Relaxed surfaces of CsAl3Ge3O11 (P21)

Miller indices refer to the conventional cell with roughly a = 5.3 Å, b = 9.4 Å, c = 11.3 Å, beta = 101.0°. A slab's termination, or an adsorbate's site, needn't be the most stable one. Unless it was free, the lattice is the bulk crystal's, which may come from another functional.

A (11-2) slab (18 Al, 6 Cs, 18 Ge and 66 O atoms), relaxed in r2SCAN with the first 36 atoms held:
108
Lattice="10.6693 0 0 -4.3099 13.41 0 0 0 29.521" pbc="T T F"
O -1.28 7.591 13.422
O 4.097 7.645 13.406
O -1.073 4.718 13.546
O 4.228 4.785 13.461
Ge 2.745 12.632 13.744
O 0.228 0.077 13.819
O 5.61 0.169 13.773
Ge -2.543 12.6 13.842
Al 3.592 9.467 14.002
Al -1.761 9.346 14.117
Ge -0.852 6.2 14.405
Ge 4.561 6.273 14.37
O -2.825 10.988 14.434
O 2.476 11.017 14.381
O 2.895 0.193 14.64
O 8.196 0.151 14.724
Cs 1.853 3.163 14.794
Cs 7.195 3.174 14.775
O 0.859 6.189 14.848
O -0.286 9.813 14.82
O 5.04 9.939 14.757
O 6.168 6.148 14.936
O 2.287 8.8 15.145
Ge 9.851 0.032 15.231
Al 4.559 0.127 15.17
O 7.575 8.735 15.184
Al 6.525 10.261 15.517
Al 1.14 10.427 15.512
O 3.446 6.228 15.741
Ge 1.97 7.196 15.72
O -1.84 6.215 15.819
Al 7.325 7.121 15.813
O 4.853 1.612 16.06
O 10.114 1.559 16.077
O 0.673 12.14 16.135
O 6.032 12.097 16.209
O 6.339 8.562 8.788
O 6.596 5.618 9.271
O 1.905 2.316 9.394
O 1.783 5.402 9.719
Ge 6.183 9.892 9.911
O 2.344 10.604 9.939
Al 6.238 7.233 10.007
O -2.897 10.721 9.974
O 5.052 11.189 10.11
O -0.075 8.287 10.211
Ge 2.006 3.729 10.292
Cs 10.403 0.793 10.478
Al 1.096 6.776 10.458
Ge 1.125 9.574 10.54
Ge 7.536 5.068 10.612
Cs 4.509 0.8 10.692
O 8.933 4.085 10.754
O 3.711 3.689 10.946
O 2.266 8.039 10.947
O -0.042 10.892 10.944
O 4.668 6.487 11.002
O 7.818 6.863 11.046
O 5.685 8.664 11.142
Al 3.601 11.11 11.11
Ge -1.773 10.855 11.294
O -0.18 6.26 11.52
Al -1.367 7.66 11.641
O 0.954 3.63 11.739
Ge 4.695 4.855 11.728
Al 4.03 8.097 11.669
O 6.38 4.342 11.761
Al -0.482 4.56 11.907
O -2.09 12.373 12.123
O 3.313 12.53 12.082
O -1.95 9.393 12.224
O 3.559 9.76 12.242
O 1.322 10.097 17.254
O 1.426 7.312 17.409
O 6.777 7.309 17.471
O 6.583 10.198 17.455
Ge 4.271 1.62 17.744
Ge 9.483 1.715 17.737
O 8.059 2.698 17.73
O 2.618 2.17 17.788
Al 0.754 11.865 17.884
O 9.089 0.01 17.969
Al 6.103 12.042 18.019
O -0.84 11.136 18.331
Ge 6.954 8.737 18.424
Ge 1.564 8.807 18.37
O -0.075 13.401 18.434
O -3.127 12.912 18.497
O 5.359 2.671 18.625
O 0.044 2.249 18.804
O 2.198 11.912 18.841
Al 1.537 1.322 18.933
Cs -1.204 5.51 19.032
O 3.122 8.809 19.112
O -2.146 8.661 19.171
Al 3.541 12.877 19.155
Ge 7.027 2.587 19.282
O 4.843 11.472 19.318
Al 4.446 9.805 19.407
Cs 4.844 5.552 19.512
Al -1.538 12.617 19.514
Ge -1.026 9.95 19.609
O 5.768 8.767 19.696
O 0.42 8.91 19.697
O 7.49 1.008 19.882
O 7.254 4.034 20.107
O 2.432 0.748 20.272
O -1.527 11.193 20.702

A (11-2) slab (30 Al, 10 Cs, 30 Ge and 110 O atoms), relaxed in r2SCAN with the first 36 atoms held:
180
Lattice="10.6693 0 0 -4.3099 13.41 0 0 0 37.3913" pbc="T T F"
O 1.319 10.181 17.342
O 1.451 7.321 17.396
O 6.612 10.128 17.357
O 6.819 7.254 17.481
Ge 4.277 1.759 17.679
O 2.833 2.706 17.708
Ge 9.658 1.726 17.777
O 8.12 2.613 17.754
Al 0.815 12.003 17.938
Al 6.131 11.882 18.052
O 4.008 0.144 18.316
Ge 7.039 8.736 18.341
Ge 1.784 8.809 18.305
O 9.377 0.115 18.369
O 0.117 2.73 18.575
O 5.419 2.687 18.659
Cs -0.924 5.7 18.729
Cs 4.417 5.71 18.71
O 2.262 12.475 18.692
O -1.918 8.725 18.784
O -3.063 12.35 18.755
O 3.39 8.685 18.871
Al 1.781 2.663 19.105
O -0.491 11.337 19.081
O 4.798 11.271 19.12
Ge 7.073 2.568 19.166
Al -1.637 12.963 19.447
Al 3.748 12.798 19.452
O 0.668 8.765 19.677
Ge -0.808 9.733 19.655
Al 4.547 9.658 19.748
O 6.051 8.751 19.754
O 2.076 4.148 19.996
O 7.336 4.095 20.012
O 7.564 1.224 20.144
O 2.205 1.266 20.07
O 6.382 8.527 8.84
O 6.663 5.603 9.347
O 1.962 2.31 9.397
O 1.806 5.394 9.778
Ge 6.257 9.872 9.944
O 2.4 10.511 9.891
O -2.799 10.639 10.011
Al 6.3 7.227 10.077
O 5.122 11.177 10.076
Ge 2.064 3.716 10.307
O -0.015 8.216 10.288
Cs -0.212 0.77 10.481
Cs 4.491 0.776 10.597
Al 1.146 6.752 10.568
Ge 1.193 9.511 10.575
Ge 7.599 5.052 10.69
O 8.991 4.062 10.842
O 3.79 3.711 10.903
O 4.728 6.559 11.001
O 2.322 8.027 11.045
O 0.044 10.825 11.002
Al 3.642 11.097 11.034
O 7.883 6.829 11.141
O 5.776 8.695 11.222
Ge -1.684 10.752 11.34
Ge 4.735 4.915 11.677
O -0.097 6.216 11.675
Al 4.092 8.165 11.736
O 1.035 3.575 11.767
O 6.405 4.362 11.824
Al -1.309 7.583 11.8
O 3.283 12.562 11.919
Al -0.4 4.495 11.983
O -2.027 12.291 12.109
O -1.861 9.298 12.295
O 3.628 9.844 12.27
O 4.15 4.989 13.344
O 4.031 7.753 13.469
O -0.97 4.555 13.641
O -1.286 7.474 13.608
Ge 2.776 12.65 13.587
O 5.644 0.187 13.706
O 0.297 0.027 13.767
Ge -2.494 12.53 13.813
Al 3.611 9.58 14.083
Al -1.737 9.276 14.193
O 2.502 11.078 14.35
Ge 4.561 6.354 14.381
O -2.787 10.919 14.407
O 8.276 0.136 14.542
Ge -0.821 6.045 14.524
O 2.949 0.143 14.57
O -0.225 9.856 14.702
Cs 1.954 3.105 14.794
Cs 7.172 3.144 14.792
O 5.078 9.932 14.827
O 0.9 6.159 14.892
O 6.184 6.196 14.871
Al 4.607 0.126 15.131
Ge 9.893 0.026 15.18
O 2.277 8.845 15.154
O 7.625 8.71 15.262
Al 1.159 10.46 15.51
Al 6.57 10.263 15.553
Ge 1.985 7.227 15.74
O 3.477 6.287 15.76
Al 7.343 7.081 15.842
O -1.879 6.065 15.878
O 4.836 1.61 16.04
O 10.096 1.546 16.052
O 0.691 12.147 16.119
O 6.079 12.108 16.181
O -1.319 9.867 21.329
O 3.775 12.649 21.302
O -1.452 12.711 21.258
O 4.013 9.812 21.408
Ge 1.484 4.309 21.613
O 5.343 5.176 21.619
O 0.057 5.289 21.619
Ge 6.865 4.263 21.709
Al 2.354 1.095 21.879
Al 7.631 1.009 21.986
O 6.553 2.634 22.241
O 1.272 2.664 22.199
Ge 4.203 11.27 22.322
Ge -1.026 11.357 22.27
O 9.137 1.516 22.548
O 8 5.256 22.495
O 2.636 5.246 22.565
O 3.776 1.5 22.729
Cs 1.522 8.282 22.742
O 0.583 11.279 22.827
O 5.901 11.271 22.813
O 0.999 0.414 22.938
Cs 7.057 8.256 22.876
Al -1.001 5.227 23.03
Ge 4.302 5.174 23.04
O 6.351 0.442 23.151
Al -0.096 2.05 23.262
Al 5.274 1.952 23.406
O -2.157 11.293 23.62
O 3.205 11.298 23.733
Ge -3.626 12.274 23.663
O 4.561 6.726 23.843
Al 1.717 12.234 23.754
O -0.484 3.789 23.862
O 4.842 3.772 23.937
O -0.798 6.647 24.02
O 0.044 1.74 25.038
O 5.319 1.919 25.338
O 1.142 12.424 25.401
O 6.57 12.4 25.358
Ge 3.914 6.826 25.512
Al -0.508 3.515 25.628
O 2.482 7.798 25.551
O 3.514 5.108 25.667
Ge -1.322 6.692 25.697
O 7.718 7.302 25.738
Al 4.855 3.744 25.784
O 8.56 2.787 26.099
Ge 0.338 0.535 26.234
Ge 5.693 0.456 26.317
O 6.279 4.621 26.294
O -1.357 5.029 26.277
O -0.201 7.731 26.548
O 0.95 3.609 26.566
O 5.114 7.333 26.626
Al 6.603 6.412 26.81
Al 2.294 4.565 26.898
Cs 3.927 10.617 26.872
O 7.285 0.334 27.005
O 1.895 0.567 26.97
O 3.597 3.223 27.121
Ge 1.494 7.669 27.132
Al 3.22 1.556 27.265
Al 7.864 4.291 27.321
Ge 8.399 1.638 27.411
Cs -0.68 10.654 27.425
O 4.542 0.539 27.618
O 9.862 0.64 27.557
O 1.984 6.083 27.683
O 1.733 9.111 27.96
O 7.51 5.808 28.125
O 7.886 2.879 28.495

A (110) slab (18 Al, 6 Cs, 18 Ge and 66 O atoms), relaxed in r2SCAN with the first 52 atoms held:
108
Lattice="10.6693 0 0 1.2449 11.4652 0 0 0 31.1777" pbc="T T F"
Ge 9.817 1.394 12.793
Ge 4.561 1.471 12.817
O 9.365 7.953 12.765
O 4.078 8.051 12.796
O 9.389 3.081 13.033
O 6.168 0.992 13.143
O 0.859 1.082 13.107
O 4.097 3.131 13.058
O 1.362 7.474 13.442
O 8.809 5.302 13.55
O 3.45 5.383 13.525
O 6.664 7.385 13.475
O 8.829 0.434 13.831
O 3.446 0.498 13.784
Ge 8.318 6.95 13.761
Al 3.026 7.062 13.782
Al 7.325 1.098 14.449
Ge 1.97 1.216 14.433
Al 8.908 3.88 14.743
Al 3.592 4.046 14.742
O 7.575 2.703 15.099
O 2.287 2.777 15.116
O 3.321 7.53 15.449
O 8.581 7.48 15.425
O 10.384 3.737 15.574
O 5.04 3.872 15.615
Cs 5.662 9.548 15.586
Cs 10.99 9.527 15.594
O 1.451 0.156 15.737
O 6.819 0.049 15.753
O 2.476 4.914 16.082
O 7.844 4.856 16.1
Al 6.525 3.584 16.389
Al 1.14 3.708 16.498
Ge 2.745 6.526 16.728
Ge 8.126 6.435 16.777
Ge 7.039 0.537 17.395
Ge 1.784 0.614 17.42
O 6.588 7.096 17.368
O 1.3 7.194 17.399
O 6.612 2.224 17.635
O 3.39 0.135 17.746
O 8.751 0.225 17.71
O 1.319 2.274 17.661
O 9.254 6.617 18.045
O 0.673 4.527 18.128
O 3.886 6.528 18.077
O 6.032 4.445 18.152
Ge 5.541 6.093 18.364
Al 10.918 6.205 18.385
O 7.296 11.043 18.434
O 1.913 11.106 18.386
O 9.262 2.642 8.698
O 3.971 2.701 8.681
O 1.478 4.646 8.741
O 6.766 4.628 8.744
Ge 2.417 3.264 9.252
Ge 7.812 3.319 9.251
O 1.408 1.861 9.411
O 6.719 1.889 9.435
Al 10.429 2.162 9.943
Ge 5.093 2.239 9.957
Al 1.03 4.958 10.439
Al 6.38 5.029 10.43
O 10.604 3.652 10.845
O 6.213 8.648 10.838
O 11.363 8.697 10.832
Cs 3.155 10.3 10.814
Cs 8.658 10.297 10.786
O 5.291 3.702 10.896
O 2.663 4.302 10.894
O 7.996 4.368 10.888
O 9.722 1.039 11.08
O 4.342 1.109 11.061
O 5.304 5.977 11.441
O 10.671 5.942 11.471
Al 9.465 4.504 11.956
Al 4.07 4.588 12.004
Ge 5.6 7.695 12.065
Ge 10.98 7.655 12.084
Ge 9.775 0.014 19.143
Al 0.638 3.13 19.228
Al 5.723 11.402 19.168
Al 6.017 3.008 19.271
O 4.776 1.658 19.709
O 10.092 1.719 19.713
O 5.7 6.532 20.08
O 11.069 6.555 20.121
O 2.099 3.286 20.285
O 7.417 3.254 20.324
O 4.781 3.95 20.297
O 10.142 3.975 20.326
O 5.205 10.382 20.38
O 10.527 10.461 20.361
Cs 2.812 8.929 20.62
Al 3.723 2.584 20.745
Cs 7.896 8.96 20.741
Al 9.025 2.658 20.814
Ge 10.306 5.482 21.24
Ge 5.034 5.396 21.265
O 3.372 5.759 21.729
O 8.722 5.781 21.827
Ge 2.312 4.328 21.897
Al 7.688 4.337 22.043
O 3.311 3 22.429
O 8.704 3.003 22.468
O 0.83 4.979 22.485
O 6.155 5.014 22.498

A (12-2) slab (24 Al, 8 Cs, 24 Ge and 88 O atoms), relaxed in r2SCAN with the first 64 atoms held:
144
Lattice="14.0856 0 0 6.5291 12.6532 0 0 0 30.5109" pbc="T T F"
Ge 14.366 2.399 12.58
O 9.263 1.913 12.69
Al 11.037 2.522 12.84
O 9.79 8.553 12.844
O 12.554 7.824 13.025
Al 7.803 2.804 13.06
O 4.974 8.742 13.111
O 19.913 11.462 13.133
Cs 8.974 11.588 13.254
O 12.158 11.625 13.299
O 15.959 11.598 13.278
O 6.48 1.709 13.425
Ge 17.716 7.702 13.421
O 12.936 2.65 13.526
O 1.654 1.98 13.607
Al 14.443 7.936 13.616
O 16.26 8.613 13.792
Ge 11.105 8.102 13.949
Al 5.255 10.14 14.123
O 14.208 9.666 14.252
Al 16.107 10.344 14.416
O 8.084 3.742 14.508
O 10.883 3.055 14.602
Ge 12.778 10.598 14.552
O 3.268 3.999 14.711
O 4.165 6.703 14.778
Cs 7.349 6.746 14.818
O 14.449 6.723 14.807
O 11.404 9.551 14.917
O 10.495 6.861 14.95
O 17.881 10.463 15.032
Ge 1.953 2.872 15.104
O 6.578 9.719 15.198
Al 12.701 3.196 15.287
O 14.59 3.78 15.43
Ge 9.428 3.379 15.531
Ge 3.545 5.398 15.739
O 12.527 4.912 15.849
Al 14.302 5.521 15.999
O 13.055 11.552 16.003
Al 11.068 5.803 16.219
O 15.818 10.823 16.184
O 2.563 1.808 16.292
O 8.238 11.741 16.27
Cs 5.709 1.934 16.413
O 12.694 1.944 16.437
O 8.893 1.971 16.458
O 9.744 4.708 16.584
Ge 6.895 10.701 16.58
O 16.201 5.649 16.685
O 4.918 4.98 16.766
Al 17.707 10.935 16.775
O 19.525 11.612 16.951
Ge 14.37 11.101 17.108
Al 1.99 0.486 17.282
O 10.943 0.012 17.411
Al 12.842 0.69 17.575
Ge 9.513 0.944 17.711
O 11.349 6.742 17.667
O 14.148 6.054 17.761
O 6.532 6.998 17.87
O 7.429 9.703 17.937
Cs 10.614 9.746 17.977
O 17.714 9.722 17.966
O 8.093 10.105 7.886
Cs 0.541 0.715 8.085
O 11.105 9.686 8.407
O 17.245 10.727 8.444
O 11.58 1.02 8.594
Ge 9.459 10.124 8.853
O 5.904 0.451 9.031
O 14.345 3.368 8.961
O 14.314 10.673 9.05
Cs 5.922 8.847 9.157
Ge 17.792 12.223 9.298
Al 12.527 9.699 9.39
O 9.839 4.822 9.647
Ge 15.964 10.265 9.564
O 9.594 11.718 9.664
Al 13.593 12.13 9.828
O 15.81 5.766 9.958
O 13.166 8.27 9.957
Al 11.137 12.395 9.989
Ge 14.595 4.528 10.119
O 9.007 8.846 10.185
O 16.349 8.759 10.236
O 19.078 11.592 10.407
Al 11.349 5.105 10.533
O 12.269 11.053 10.499
O 16.309 11.909 10.455
O 13.053 5.428 10.607
Al 16.043 7.17 10.954
Ge 8.959 4.685 11.142
O 11.123 6.82 11.051
Al 12.972 7.222 11.276
Ge 9.61 7.705 11.301
O 7.599 0.158 11.41
Cs 4.021 3.825 11.417
O 4.627 0.722 11.493
O 14.104 1.001 11.566
O 7.581 3.794 11.624
O 8.526 6.336 11.652
O 14.967 3.795 11.756
O 10.683 4.064 11.886
Ge 19.335 12.496 11.884
O 17.397 6.75 12.015
O 14.636 7.306 11.979
Al 9.435 0.166 12.101
O 11.336 0.834 12.145
Ge 6.083 0.399 12.374
O 14.651 12.555 18.049
O 0.556 0.898 18.15
Ge 5.224 5.934 18.231
O 13.857 9.859 18.187
O 3.72 6.837 18.255
Al 16.06 6.234 18.375
O 3.283 0.155 18.473
Ge 12.646 6.322 18.703
Al 17.83 8.449 18.997
O 9.946 1.969 19.076
Ge 6.899 8.385 19.068
Al 14.388 8.576 19.143
O 15.95 7.903 19.249
O 12.588 0.997 19.434
O 12.067 4.903 19.534
O 16.275 4.955 19.567
O 5.183 4.952 19.661
Cs 8.911 5.189 19.69
O 13.089 7.653 19.736
Ge 3.057 1.184 19.815
Al 14.272 1.37 19.792
O 4.1 2.496 19.766
O 5.29 8.463 19.806
O 8.275 7.976 19.928
O 14.292 3.066 20.219
Al 3.742 4.185 20.297
Ge 11.018 1.323 20.391
O 1.644 0.88 20.708
Ge 12.804 3.964 20.813
Al 15.399 4.329 21.052
O 10.468 0.086 21.318
O 11.593 2.836 21.285
O 13.898 4.979 21.723
O 2.831 3.954 21.751

A (11-1) slab (18 Al, 6 Cs, 18 Ge and 66 O atoms), relaxed in r2SCAN with the first 50 atoms held:
108
Lattice="10.6693 0 0 -1.5325 11.5638 0 0 0 31.3749" pbc="T T F"
O 4.228 3.277 12.696
Ge 8.318 9.769 12.743
Al 3.026 9.879 12.718
O 9.596 3.185 12.753
O 3.45 8.237 13.15
O 8.809 8.172 13.205
Cs 1.853 1.298 13.398
Cs 7.195 1.315 13.383
O 9.389 5.929 13.614
O 4.097 5.985 13.618
Ge 9.817 4.286 14.066
Ge 4.561 4.367 14.057
O 8.581 10.917 14.058
O 3.321 10.972 14.061
O 0.859 4.125 14.478
O 6.168 4.057 14.547
Al 3.592 7.495 14.798
Al 8.908 7.342 14.865
O 3.446 3.858 15.332
O 8.829 3.819 15.4
Ge 1.97 4.776 15.641
O 2.287 6.479 15.647
Ge 2.745 10.56 15.633
Al 7.325 4.673 15.703
O 7.575 6.405 15.661
O -0.286 7.543 15.685
O 5.04 7.682 15.669
O 2.476 8.824 15.682
O 7.844 8.779 15.722
Ge 8.126 10.496 15.714
O 6.588 11.338 15.994
O 1.3 11.44 15.982
Al 6.525 7.727 16.493
Al 1.14 7.884 16.544
O -1.415 11.168 16.805
O 3.886 11.099 16.87
O 6.819 4.231 17.317
O 1.451 4.322 17.259
Ge 5.541 10.815 17.306
Al 0.249 10.925 17.281
O 0.673 9.283 17.713
O 6.032 9.218 17.768
Cs 4.417 2.361 17.946
Cs 9.745 2.344 17.961
O 1.319 7.03 18.181
O 6.612 6.975 18.178
O 7.336 0.399 18.622
O 2.076 0.454 18.624
Ge 7.039 5.332 18.629
Ge 1.784 5.412 18.621
O 1.506 2.148 8.054
Cs 9.79 0.587 8.336
O 6.648 5.466 9.056
O 1.589 4.915 9.233
Ge 1.889 3.159 9.318
O 6.488 9.993 9.549
O 3.633 3.013 9.878
O 8.945 3.477 9.914
Ge 7.518 4.38 10.108
Al 6.133 6.462 10.429
Al 1.163 5.998 10.47
O 0.978 2.709 10.811
O 6.356 3.278 10.855
O -0.299 7.632 10.854
Ge 5.607 9.665 10.925
Ge 4.647 3.73 11.039
O 4.763 5.504 11.089
O 5.293 7.842 11.082
Al -0.462 3.554 11.159
O 7.716 5.968 11.249
O 2.351 6.938 11.177
O -0.214 5.306 11.318
Ge 0.119 9.177 11.436
O -1.257 10.231 11.42
O 4.092 10.356 11.418
Al 9.272 6.523 11.959
Al 3.869 6.915 12
O 1.354 10.011 12.166
O 6.643 9.938 12.406
O 8.764 5.251 18.91
O 3.429 5.257 19.091
Al 0.846 8.407 19.35
Al 6.17 8.602 19.451
O 0.681 4.876 19.856
O 4.891 9.882 19.918
O 5.999 4.955 19.973
Al 4.659 6.016 19.964
O 7.668 9.235 20.107
Ge 6.726 0.027 20.249
O -0.574 7.395 20.219
O 2.334 8.221 20.192
O -0.048 9.748 20.202
Ge 0.045 11.54 20.245
Ge 9.776 5.6 20.365
O 10.578 0.414 20.483
O 5.274 0.904 20.494
O 4.985 7.601 20.509
Al 9.251 8.801 20.923
Al 3.657 8.999 20.866
Al 7.938 10.856 21.273
O 7.973 0.164 21.423
O 2.673 0.535 21.455
O 9.067 5.101 21.778
Ge 4.354 0.337 22.042
O 3.301 10.195 22.052
O 8.806 9.754 22.28
Cs 7.216 3.011 22.985
O 4.831 1.363 23.261

A (021) slab (18 Al, 6 Cs, 18 Ge and 66 O atoms), relaxed in r2SCAN with the first 46 atoms held:
108
Lattice="5.4436 0 0 -0.5637 24.3391 0 0 0 30.3654" pbc="T T F"
O -0.15 10.475 12.439
O -0.414 22.515 12.492
Al 3.878 1.517 12.902
O -0.039 2.37 12.897
Ge 3.575 13.568 12.91
O 5.109 14.427 12.892
O 2.386 14.713 13.536
O 2.693 2.62 13.582
O 1.838 19.677 13.642
O 2.062 7.433 13.676
O 4.048 0.093 13.905
O 3.745 12.208 13.971
Al -0.472 23.283 14.007
Ge 1.16 2.013 14.087
Al -0.092 10.982 14.06
Ge 0.846 14.135 14.186
O 1.315 0.283 14.354
O 1.026 12.42 14.415
Cs 4.089 5.195 14.578
Cs 3.794 17.347 14.586
O 1.396 10.089 14.79
O 1.135 22.344 14.799
Ge 1.305 20.63 14.989
Al 1.565 8.369 15.066
Al 2.317 23.744 15.111
O 4.128 10.267 15.244
Al 2.563 11.423 15.172
O 3.854 22.502 15.265
O 0.602 2.869 15.53
O 0.378 15.116 15.503
O -0.229 20.002 15.577
O 0.039 7.755 15.658
O 2.494 20.247 16.237
O 2.751 8.054 16.323
Ge 4.284 8.843 16.261
Ge 4.034 21.114 16.298
O 2.854 0.035 16.689
O 2.59 12.075 16.742
O 2.669 3.988 17.141
O 2.401 16.27 17.146
Ge 1.135 3.128 17.16
Al 0.875 15.416 17.151
O -0.054 4.273 17.785
O -0.311 16.52 17.831
O 4.842 9.237 17.891
O 4.502 21.332 17.926
O 1.839 10.109 8.354
O 2.577 12.909 8.647
O 2.889 0.207 8.654
Al 1.286 11.752 8.83
O -0.069 12.882 8.913
Ge 0.825 23.72 8.871
Cs 1.701 4.339 9.183
O 0.119 0.489 9.269
O 4.622 5.734 9.291
O 3.111 19.51 9.369
Ge 3.881 12.521 9.697
O 0.946 22.216 9.693
Al 2.573 9.64 9.944
O 3.661 22.483 10.02
Ge 3.48 24.242 10.007
O 3.986 10.806 10.064
Cs 1.145 15.406 10.227
Al 2.521 20.967 10.179
O 4.051 8.504 10.403
O 1.286 10.96 10.42
Ge 4.255 6.714 10.603
O 1.36 8.588 10.888
Al -0.086 9.84 10.881
Al 3.764 18.853 10.893
O 1.029 20.438 11.109
Al -0.399 21.597 11.111
O 3.365 13.41 11.174
O 3.504 0.894 11.27
O 2.695 6.164 11.301
O 3.719 20.501 11.515
O 2.474 17.916 11.652
O -0.27 18.126 11.712
O -0.081 6.541 12.013
Ge 1.528 7.242 12.044
Ge 1.194 18.982 12.107
O 1.034 13.948 18.061
O 1.281 1.706 18.169
Al 2.815 0.539 18.305
Al 2.502 12.807 18.282
Ge 3.83 3.79 18.528
Ge 3.567 16.032 18.452
O 4.046 1.921 18.704
O 3.774 14.155 18.67
Al -0.005 0.771 18.943
Al -0.211 13.07 18.908
O 4.006 11.808 19.018
O 3.655 23.867 19.038
Cs 1.355 6.837 19.085
Ge 4.188 10.067 19.283
Al 3.833 22.114 19.31
O 1.23 12.089 19.494
O 0.92 24.165 19.505
O 2.573 9.561 19.689
O 2.255 21.576 19.837
O 3.361 4.625 19.875
O 3.182 16.835 19.89
Cs 0.728 18.376 19.882
O -0.059 9.785 20.514
Ge 1.074 22.64 20.507
Ge 1.483 10.673 20.629
O -0.473 21.91 20.632
O 2.089 11.123 22.115

A (021) slab (18 Al, 6 Cs, 18 Ge and 66 O atoms), relaxed in r2SCAN with the first 46 atoms held:
108
Lattice="5.4436 0 0 -0.5637 24.3391 0 0 0 30.3654" pbc="T T F"
O -0.15 10.475 12.439
O -0.414 22.515 12.492
Al 3.878 1.517 12.902
O -0.039 2.37 12.897
Ge 3.575 13.568 12.91
O 5.109 14.427 12.892
O 2.386 14.713 13.536
O 2.693 2.62 13.582
O 1.838 19.677 13.642
O 2.062 7.433 13.676
O 4.048 0.093 13.905
O 3.745 12.208 13.971
Al -0.472 23.283 14.007
Ge 1.16 2.013 14.087
Al -0.092 10.982 14.06
Ge 0.846 14.135 14.186
O 1.315 0.283 14.354
O 1.026 12.42 14.415
Cs 4.089 5.195 14.578
Cs 3.794 17.347 14.586
O 1.396 10.089 14.79
O 1.135 22.344 14.799
Ge 1.305 20.63 14.989
Al 1.565 8.369 15.066
Al 2.317 23.744 15.111
O 4.128 10.267 15.244
Al 2.563 11.423 15.172
O 3.854 22.502 15.265
O 0.602 2.869 15.53
O 0.378 15.116 15.503
O -0.229 20.002 15.577
O 0.039 7.755 15.658
O 2.494 20.247 16.237
O 2.751 8.054 16.323
Ge 4.284 8.843 16.261
Ge 4.034 21.114 16.298
O 2.854 0.035 16.689
O 2.59 12.075 16.742
O 2.669 3.988 17.141
O 2.401 16.27 17.146
Ge 1.135 3.128 17.16
Al 0.875 15.416 17.151
O -0.054 4.273 17.785
O -0.311 16.52 17.831
O 4.842 9.237 17.891
O 4.502 21.332 17.926
O 1.814 10.079 8.371
O 2.854 0.246 8.661
O 2.564 12.874 8.658
Al 1.269 11.727 8.836
Ge 0.78 23.713 8.758
O -0.085 12.852 8.93
O 0.132 0.509 9.335
O 4.7 5.627 9.407
O 3.098 19.556 9.368
Ge 3.866 12.485 9.71
O 0.948 22.262 9.717
Cs 1.387 3.753 9.93
Al 2.557 9.591 9.953
O 3.649 22.52 10.018
Ge 3.453 24.28 9.983
O 3.965 10.765 10.075
Cs 1.14 15.42 10.221
Al 2.497 21.026 10.172
O 4.028 8.456 10.419
O 1.265 10.917 10.418
Ge 4.235 6.659 10.639
O 1.337 8.555 10.899
Al -0.109 9.797 10.893
Al 3.751 18.892 10.891
O 1.02 20.458 11.106
Al -0.395 21.645 11.074
O 3.355 13.387 11.18
O 3.504 0.943 11.264
O 2.667 6.118 11.326
O 3.716 20.542 11.495
O 2.462 17.94 11.636
O -0.287 18.15 11.711
O -0.11 6.535 12.073
Ge 1.508 7.212 12.056
Ge 1.181 19.006 12.097
O 1.034 13.948 18.062
O 1.282 1.707 18.166
Al 2.815 0.536 18.307
Al 2.501 12.807 18.282
Ge 3.568 16.031 18.449
Ge 3.831 3.788 18.529
O 4.047 1.923 18.707
O 3.774 14.156 18.673
Al 0 0.772 18.947
Al -0.211 13.071 18.909
O 4.006 11.809 19.019
O 3.658 23.87 19.035
Cs 1.356 6.826 19.084
Ge 4.186 10.066 19.281
Al 3.835 22.119 19.31
O 1.231 12.089 19.495
O 0.924 24.171 19.508
O 2.571 9.562 19.688
Cs 0.757 18.462 19.784
O 2.248 21.586 19.816
O 3.363 4.631 19.872
O 3.172 16.842 19.882
O -0.062 9.786 20.515
Ge 1.082 22.649 20.526
Ge 1.479 10.671 20.627
O -0.47 21.914 20.628
O 2.082 11.122 22.116
